Relaxed crystal structures

NiFeHfO5 (Pmmn), relaxed in r2SCAN+U:
{"group": "Pmmn", "origin": 2, "cell": {"a": 3.436, "b": 3.566, "c": 13.9}, "sites": [["Ni", "2a", 0.25, 0.25, 0.0648], ["Fe", "2a", 0.25, 0.25, 0.7743], ["Hf", "2a", 0.25, 0.25, 0.4053], ["O", "2b", 0.25, 0.75, 0.035], ["O", "2b", 0.25, 0.75, 0.2763], ["O", "2b", 0.25, 0.75, 0.4743], ["O", "2b", 0.25, 0.75, 0.6663], ["O", "2b", 0.25, 0.75, 0.8523]]}

NiFeHfO5 (Cmc21), relaxed in r2SCAN+U:
{"group": "Cmc2_1", "cell": {"a": 3.81, "b": 9.691, "c": 10.392}, "sites": [["Hf", "4a", 0, 0.1863, 0.25], ["Ni", "4a", 0, 0.1372, 0.549], ["Fe", "4a", 0, 0.1443, 0.9482], ["O", "4a", 0, 0.7609, 0.2614], ["O", "4a", 0, 0.0408, 0.1149], ["O", "4a", 0, 0.0373, 0.3815], ["O", "4a", 0, 0.3138, 0.0725], ["O", "4a", 0, 0.2977, 0.4426]]}

NiFeHfO5 (Pbam), relaxed in r2SCAN+U:
{"group": "Pbam", "cell": {"a": 6.737, "b": 8.192, "c": 5.754}, "sites": [["Hf", "4g", 0.1206, 0.1677, 0], ["Fe", "4f", 0, 0.5, 0.253], ["Ni", "4h", 0.4108, 0.3446, 0.5], ["O", "4e", 0, 0, 0.2379], ["O", "4g", 0.1673, 0.4315, 0], ["O", "4h", 0.1461, 0.4215, 0.5], ["O", "8i", 0.3767, 0.2, 0.2251]]}

NiFeHfO5 (Pbam), relaxed in r2SCAN+U:
{"group": "Pbam", "cell": {"a": 6.853, "b": 8.042, "c": 5.86}, "sites": [["Hf", "4g", 0.1308, 0.1677, 0], ["Ni", "4f", 0, 0.5, 0.2468], ["Fe", "4h", 0.3953, 0.3357, 0.5], ["O", "4e", 0, 0, 0.2528], ["O", "4g", 0.1745, 0.4254, 0], ["O", "4h", 0.137, 0.3911, 0.5], ["O", "8i", 0.3712, 0.1988, 0.2231]]}

NiFeHfO5 (Cc), relaxed in r2SCAN+U:
{"group": "Cc", "cell": {"a": 9.911, "b": 5.204, "c": 7.401, "beta": 111.89}, "sites": [["Hf", "4a", 0, -0.0019, 0], ["Ni", "4a", 0.1247, 0.4937, 0.2013], ["Fe", "4a", 0.8772, 0.5104, 0.7793], ["O", "4a", -0.0054, 0.8019, 0.245], ["O", "4a", 0.9186, 0.3424, 0.0474], ["O", "4a", 0.0747, 0.6524, 0.9262], ["O", "4a", 0.2036, 0.146, 0.1595], ["O", "4a", 0.8079, 0.8225, 0.8291]]}

NiFeHfO5 (P-1), relaxed in r2SCAN+U:
{"group": "P-1", "cell": {"a": 5.805, "b": 4.975, "c": 7.085, "alpha": 88.76, "beta": 109.69, "gamma": 65.69}, "sites": [["Ni", "1a", 0, 0, 0], ["Ni", "1b", 0, 0, 0.5], ["Fe", "2i", 0.2674, 0.3745, 0.2336], ["Hf", "2i", 0.2783, 0.3572, 0.7403], ["O", "2i", 0.0109, 0.8066, 0.2399], ["O", "2i", 0.8398, 0.395, 0.0454], ["O", "2i", 0.8374, 0.7274, 0.5502], ["O", "2i", 0.3443, 0.9884, 0.1336], ["O", "2i", 0.3769, 0.666, 0.6591]]}

NiFeHfO5 (P-1), relaxed in r2SCAN+U:
{"group": "P-1", "cell": {"a": 7.594, "b": 8.686, "c": 5.961, "alpha": 93.93, "beta": 99.63, "gamma": 105.5}, "sites": [["Ni", "2i", 0.322, 0.7034, 0.4561], ["Ni", "2i", 0.2923, 0.6977, 0.9502], ["Hf", "2i", 0.1102, 0.386, 0.6265], ["Hf", "2i", 0.1182, 0.9256, 0.1886], ["Fe", "2i", 0.3275, 0.064, 0.7445], ["Fe", "2i", 0.3197, 0.3474, 0.1677], ["O", "2i", 0.1204, 0.148, 0.1066], ["O", "2i", 0.1135, 0.6803, 0.1699], ["O", "2i", 0.2856, 0.4787, 0.9349], ["O", "2i", 0.2888, 0.9132, 0.9583], ["O", "2i", 0.1171, 0.1541, 0.6583], ["O", "2i", 0.1115, 0.6321, 0.6514], ["O", "2i", 0.2968, 0.4553, 0.4313], ["O", "2i", 0.302, 0.9401, 0.4742], ["O", "2i", 0.5241, 0.2662, 0.2291], ["O", "2i", 0.5236, 0.2512, 0.7863]]}

Fe2HfO5 (P-1), relaxed in r2SCAN+U:
{"group": "P-1", "cell": {"a": 7.75, "b": 8.752, "c": 6.082, "alpha": 91.61, "beta": 100.64, "gamma": 105.9}, "sites": [["Fe", "2i", 0.3334, 0.7044, 0.4583], ["Fe", "2i", 0.3055, 0.7001, 0.9507], ["Hf", "2i", 0.1075, 0.3854, 0.6346], ["Hf", "2i", 0.123, 0.9245, 0.1778], ["Fe", "2i", 0.3116, 0.0631, 0.724], ["Fe", "2i", 0.3024, 0.3406, 0.1794], ["O", "2i", 0.1061, 0.1461, 0.1138], ["O", "2i", 0.1171, 0.6819, 0.1884], ["O", "2i", 0.275, 0.4679, 0.9402], ["O", "2i", 0.2851, 0.9214, 0.9497], ["O", "2i", 0.107, 0.1527, 0.6638], ["O", "2i", 0.1165, 0.6315, 0.6345], ["O", "2i", 0.2885, 0.4599, 0.4308], ["O", "2i", 0.2995, 0.9352, 0.4692], ["O", "2i", 0.5102, 0.2687, 0.2442], ["O", "2i", 0.5117, 0.2433, 0.7627]]}

NiFeHfO5 (P21/c), relaxed in r2SCAN+U:
{"group": "P2_1/c", "cell": {"a": 12.213, "b": 5.156, "c": 5.306, "beta": 97.71}, "sites": [["Fe", "4e", 0.0908, 0, 0.2262], ["Ni", "4e", 0.2013, 0.0036, 0.8199], ["Hf", "4e", 0.4067, 0.5346, 0.7085], ["O", "4e", 0.062, 0.1511, 0.8519], ["O", "4e", 0.1407, 0.6868, 0.0317], ["O", "4e", 0.2484, 0.1383, 0.1587], ["O", "4e", 0.3371, 0.8601, 0.8345], ["O", "4e", 0.4761, 0.2604, 0.9805]]}

NiFeHfO5 (Pc), relaxed in r2SCAN+U:
{"group": "Pc", "cell": {"a": 12.434, "b": 5.117, "c": 5.267, "beta": 97.47}, "sites": [["Ni", "2a", 0.0908, 0.7462, 0.2262], ["Ni", "2a", 0.1976, 0.7564, 0.8285], ["Fe", "2a", 0.9182, 0.7596, 0.7952], ["Fe", "2a", 0.7901, 0.7305, 0.2079], ["Hf", "2a", 0.398, 0.283, 0.7152], ["Hf", "2a", 0.5837, 0.2174, 0.2971], ["O", "2a", 0.0621, 0.9066, 0.873], ["O", "2a", 0.1378, 0.4373, 0.0404], ["O", "2a", 0.2467, 0.8923, 0.1674], ["O", "2a", 0.3333, 0.6138, 0.8386], ["O", "2a", 0.4717, 0.012, 0.9886], ["O", "2a", 0.9312, 0.5935, 0.1555], ["O", "2a", 0.8552, 0.0579, 0.992], ["O", "2a", 0.7426, 0.6056, 0.8443], ["O", "2a", 0.6573, 0.894, 0.1735], ["O", "2a", 0.518, 0.4926, 0.0281]]}

NiFeHfO5 (P21/c), relaxed in r2SCAN+U:
{"group": "P2_1/c", "cell": {"a": 24.72, "b": 5.103, "c": 5.292, "beta": 97.52}, "sites": [["Fe", "4e", 0.0437, -0.0034, 0.2195], ["Fe", "4e", 0.1078, 0.0069, 0.8067], ["Ni", "4e", 0.1956, 0.4969, 0.7296], ["Ni", "4e", 0.248, 0.5063, 0.3354], ["Hf", "4e", 0.35, 0.0374, 0.2263], ["Hf", "4e", 0.4429, 0.9614, 0.8029], ["O", "4e", 0.0295, 0.153, 0.8501], ["O", "4e", 0.0757, 0.6962, 0.0145], ["O", "4e", 0.1215, 0.1462, 0.1728], ["O", "4e", 0.1805, 0.6577, 0.3786], ["O", "4e", 0.2193, 0.1865, 0.5426], ["O", "4e", 0.2707, 0.6359, 0.6803], ["O", "4e", 0.3158, 0.3655, 0.3491], ["O", "4e", 0.3855, 0.7637, 0.4993], ["O", "4e", 0.4081, 0.2465, 0.5384], ["O", "4e", 0.4853, 0.6673, 0.6581]]}

NiFeHfO5 (Pbca), relaxed in r2SCAN+U:
{"group": "Pbca", "cell": {"a": 24.142, "b": 5.728, "c": 5.093}, "sites": [["Ni", "8c", -0.0008, 0.8764, 0.26], ["Fe", "8c", 0.1082, 0.9278, 0.9086], ["Hf", "8c", 0.1984, 0.4336, 0.9078], ["O", "8c", 0.0394, 0.8667, 0.5993], ["O", "8c", 0.0459, 0.3896, 0.5371], ["O", "8c", 0.1401, 0.8507, 0.2404], ["O", "8c", 0.1543, 0.3558, 0.2402], ["O", "8c", 0.2541, 0.8507, 0.5831]]}

NiFeHfO5 (P21/c), relaxed in r2SCAN+U:
{"group": "P2_1/c", "cell": {"a": 5.736, "b": 5.111, "c": 24.148, "beta": 97}, "sites": [["Ni", "2a", 0, 0, 0], ["Ni", "2b", 0.5, 0, 0], ["Ni", "4e", 0.2476, 0.5012, -0.0011], ["Fe", "4e", 0.0062, 0.6506, 0.108], ["Fe", "4e", 0.3482, 0.1539, 0.1074], ["Hf", "4e", 0.5422, 0.66, 0.1982], ["Hf", "4e", 0.9061, 0.1587, 0.1979], ["O", "4e", 0.0109, 0.361, 0.0463], ["O", "4e", 0.2713, 0.8592, 0.0409], ["O", "4e", 0.4923, 0.3156, 0.0408], ["O", "4e", 0.8042, 0.8144, 0.0437], ["O", "4e", 0.0972, -0.0155, 0.1417], ["O", "4e", 0.2991, 0.4854, 0.141], ["O", "4e", 0.5957, -0.0093, 0.1521], ["O", "4e", 0.8067, 0.4909, 0.1535], ["O", "4e", 0.1492, 0.3331, 0.2546], ["O", "4e", 0.3564, 0.832, 0.2549]]}

NiFeHfO5 (P21/c), relaxed in r2SCAN+U:
{"group": "P2_1/n", "cell": {"a": 5.673, "b": 5.249, "c": 23.607, "beta": 88.42}, "sites": [["Ni", "4e", 0.1251, 0.2477, -0.0015], ["Fe", "4e", 0.6261, 0.2508, 0.0014], ["Fe", "4e", 0.1573, 1.0008, 0.1119], ["Ni", "4e", 0.8591, 0.4831, 0.1042], ["Hf", "4e", 0.6823, 1.0079, 0.1973], ["Hf", "4e", 0.3326, 0.5131, 0.1979], ["O", "4e", 0.097, 0.6013, 0.0472], ["O", "4e", 0.8897, 0.1125, 0.0454], ["O", "4e", 0.636, 0.5833, 0.0439], ["O", "4e", 0.3534, 0.0825, 0.0419], ["O", "4e", 0.1006, 0.3281, 0.1447], ["O", "4e", 0.9, 0.8176, 0.1431], ["O", "4e", 0.623, 0.3377, 0.1503], ["O", "4e", 0.3957, 0.8394, 0.1524], ["O", "4e", 0.1105, 0.6803, 0.2567], ["O", "4e", 0.8907, 0.1783, 0.2556]]}

NiFeHfO5 (Pca21), relaxed in r2SCAN+U:
{"group": "Pca2_1", "cell": {"a": 5.736, "b": 23.886, "c": 5.116}, "sites": [["Ni", "4a", 0.8779, 0.1451, 0], ["Ni", "4a", 0.1224, 0.1454, 0.4964], ["Fe", "4a", 0.8924, 0.0382, 0.6744], ["Fe", "4a", 0.9196, 0.2531, 0.345], ["Hf", "4a", 0.0688, 0.3441, 0.8371], ["Hf", "4a", 0.9331, 0.4481, 0.3386], ["O", "4a", 0.8718, 0.0023, 1.0096], ["O", "4a", 0.8439, 0.0976, 0.3526], ["O", "4a", 0.1185, 0.1066, 0.8222], ["O", "4a", 0.1001, 0.1873, 0.1869], ["O", "4a", 0.8695, 0.189, 0.6283], ["O", "4a", 0.8539, 0.2872, 1.0111], ["O", "4a", 0.1434, 0.2985, 0.5062], ["O", "4a", 0.1464, 0.3913, 0.1644], ["O", "4a", 0.854, 0.4011, 0.666], ["O", "4a", 0.8537, 0.495, 1.011]]}

NiFeHfO5 (P-1), relaxed in r2SCAN+U:
{"group": "P-1", "cell": {"a": 24.643, "b": 5.149, "c": 5.3, "alpha": 89.92, "beta": 97.8, "gamma": 89.77}, "sites": [["Fe", "2i", 0.045, 0.0034, 0.2005], ["Ni", "2i", 0.0452, 0.5005, 0.6884], ["Ni", "2i", 0.1022, 0.0008, 0.797], ["Fe", "2i", 0.1042, 0.4995, 0.2838], ["Fe", "2i", 0.1884, 0.4949, 0.7411], ["Ni", "2i", 0.1915, -0.0025, 0.2313], ["Ni", "2i", 0.2466, 0.5022, 0.3349], ["Fe", "2i", 0.2475, 0.9897, 0.8262], ["Hf", "2i", 0.35, 0.0382, 0.2233], ["Hf", "2i", 0.35, 0.4682, 0.7195], ["Hf", "2i", 0.443, 0.9627, 0.8004], ["Hf", "2i", 0.4429, 0.5385, 0.2994], ["O", "2i", 0.0249, 0.1469, 0.8564], ["O", "2i", 0.0263, 0.3513, 0.3541], ["O", "2i", 0.0744, 0.6863, -0.0164], ["O", "2i", 0.073, 0.8121, 0.4803], ["O", "2i", 0.1147, 0.1465, 0.1657], ["O", "2i", 0.115, 0.3574, 0.6626], ["O", "2i", 0.1782, 0.6443, 0.3703], ["O", "2i", 0.1794, 0.8463, 0.8663], ["O", "2i", 0.2176, 0.1833, 0.5527], ["O", "2i", 0.2172, 0.3157, 0.0469], ["O", "2i", 0.2721, 0.6437, 0.6712], ["O", "2i", 0.2728, 0.8615, 0.1655], ["O", "2i", 0.3149, 0.3617, 0.3469], ["O", "2i", 0.3148, 0.1395, 0.8438], ["O", "2i", 0.3855, 0.7642, 0.4945], ["O", "2i", 0.3856, 0.7396, 0.9933], ["O", "2i", 0.4082, 0.247, 0.5357], ["O", "2i", 0.4077, 0.2562, 0.0347], ["O", "2i", 0.4851, 0.6663, 0.6581], ["O", "2i", 0.4851, 0.8341, 0.1583]]}

NiFeHfO5 (Pc), relaxed in r2SCAN+U:
{"group": "Pc", "cell": {"a": 24.156, "b": 5.744, "c": 5.14, "beta": 94.01}, "sites": [["Ni", "2a", 0.1438, 0.128, 0.046], ["Ni", "2a", 0.144, 0.3732, 0.5426], ["Ni", "2a", 0.8453, 0.3709, 0.7761], ["Ni", "2a", 0.8433, 0.1276, 0.2819], ["Fe", "2a", 0.0391, 0.1422, 0.695], ["Fe", "2a", 0.2517, 0.1689, 0.4253], ["Fe", "2a", 0.7388, 0.3338, 0.0855], ["Fe", "2a", 0.9662, 0.6493, 0.6769], ["Hf", "2a", 0.3413, 0.3202, 0.9484], ["Hf", "2a", 0.444, 0.1816, 0.4842], ["Hf", "2a", 0.6493, 0.179, 0.5496], ["Hf", "2a", 0.5466, 0.3185, 0.0174], ["O", "2a", 0.0021, 0.1143, 0.011], ["O", "2a", 0.096, 0.0935, 0.3839], ["O", "2a", 0.1051, 0.3686, 0.8572], ["O", "2a", 0.1855, 0.3483, 0.2477], ["O", "2a", 0.1865, 0.1201, 0.6879], ["O", "2a", 0.2836, 0.1042, 0.1023], ["O", "2a", 0.2949, 0.3933, 0.6045], ["O", "2a", 0.3865, 0.3949, 0.2935], ["O", "2a", 0.3962, 0.1044, 0.7935], ["O", "2a", 0.4889, 0.1052, 0.1684], ["O", "2a", 0.8901, 0.3883, 0.1283], ["O", "2a", 0.8804, 0.1191, 0.6289], ["O", "2a", 0.8019, 0.1531, 0.9545], ["O", "2a", 0.8012, 0.3844, 0.3952], ["O", "2a", 0.7039, 0.397, 0.7431], ["O", "2a", 0.6931, 0.1083, 0.2311], ["O", "2a", 0.6013, 0.1041, 0.8594], ["O", "2a", 0.5915, 0.3942, 0.3627], ["O", "2a", 0.4988, 0.3959, 0.6765], ["O", "2a", 0.9959, 0.38, 0.5179]]}

NiFeHfO5 (Pca21), relaxed in r2SCAN+U+rVV10:
{"group": "Pca2_1", "cell": {"a": 5.714, "b": 23.818, "c": 5.099}, "sites": [["Ni", "4a", 0.878, 0.1449, 0], ["Ni", "4a", 0.1227, 0.1451, 0.4968], ["Fe", "4a", 0.8933, 0.0382, 0.6742], ["Fe", "4a", 0.9204, 0.2528, 0.3451], ["Hf", "4a", 0.0672, 0.3439, 0.8362], ["Hf", "4a", 0.935, 0.448, 0.3379], ["O", "4a", 0.8703, 0.002, 0.0085], ["O", "4a", 0.8449, 0.0975, 0.3518], ["O", "4a", 0.1186, 0.106, 0.8223], ["O", "4a", 0.1014, 0.1871, 0.1866], ["O", "4a", 0.8696, 0.189, 0.6299], ["O", "4a", 0.8525, 0.2871, 0.0121], ["O", "4a", 0.1451, 0.298, 0.5063], ["O", "4a", 0.1485, 0.3914, 0.1621], ["O", "4a", 0.8519, 0.4008, 0.6639], ["O", "4a", 0.8518, 0.4951, 0.0116]]}

NiFeHfO5 (P21/c), relaxed in r2SCAN+U+rVV10:
{"group": "P2_1/c", "cell": {"a": 24.668, "b": 5.109, "c": 5.252, "beta": 97.55}, "sites": [["Fe", "4e", 0.0437, -0.0034, 0.2207], ["Fe", "4e", 0.1076, 0.0087, 0.8069], ["Ni", "4e", 0.1958, 0.4976, 0.727], ["Ni", "4e", 0.2486, 0.5064, 0.3318], ["Hf", "4e", 0.3503, 0.0371, 0.2244], ["Hf", "4e", 0.4429, 0.9616, 0.8015], ["O", "4e", 0.0295, 0.1529, 0.8498], ["O", "4e", 0.0758, 0.6971, 0.0155], ["O", "4e", 0.1215, 0.1458, 0.1748], ["O", "4e", 0.1807, 0.6519, 0.3848], ["O", "4e", 0.2201, 0.1813, 0.5333], ["O", "4e", 0.2711, 0.6342, 0.68], ["O", "4e", 0.3167, 0.3697, 0.3414], ["O", "4e", 0.3856, 0.764, 0.4991], ["O", "4e", 0.4083, 0.245, 0.5342], ["O", "4e", 0.4845, 0.6582, 0.6657]]}
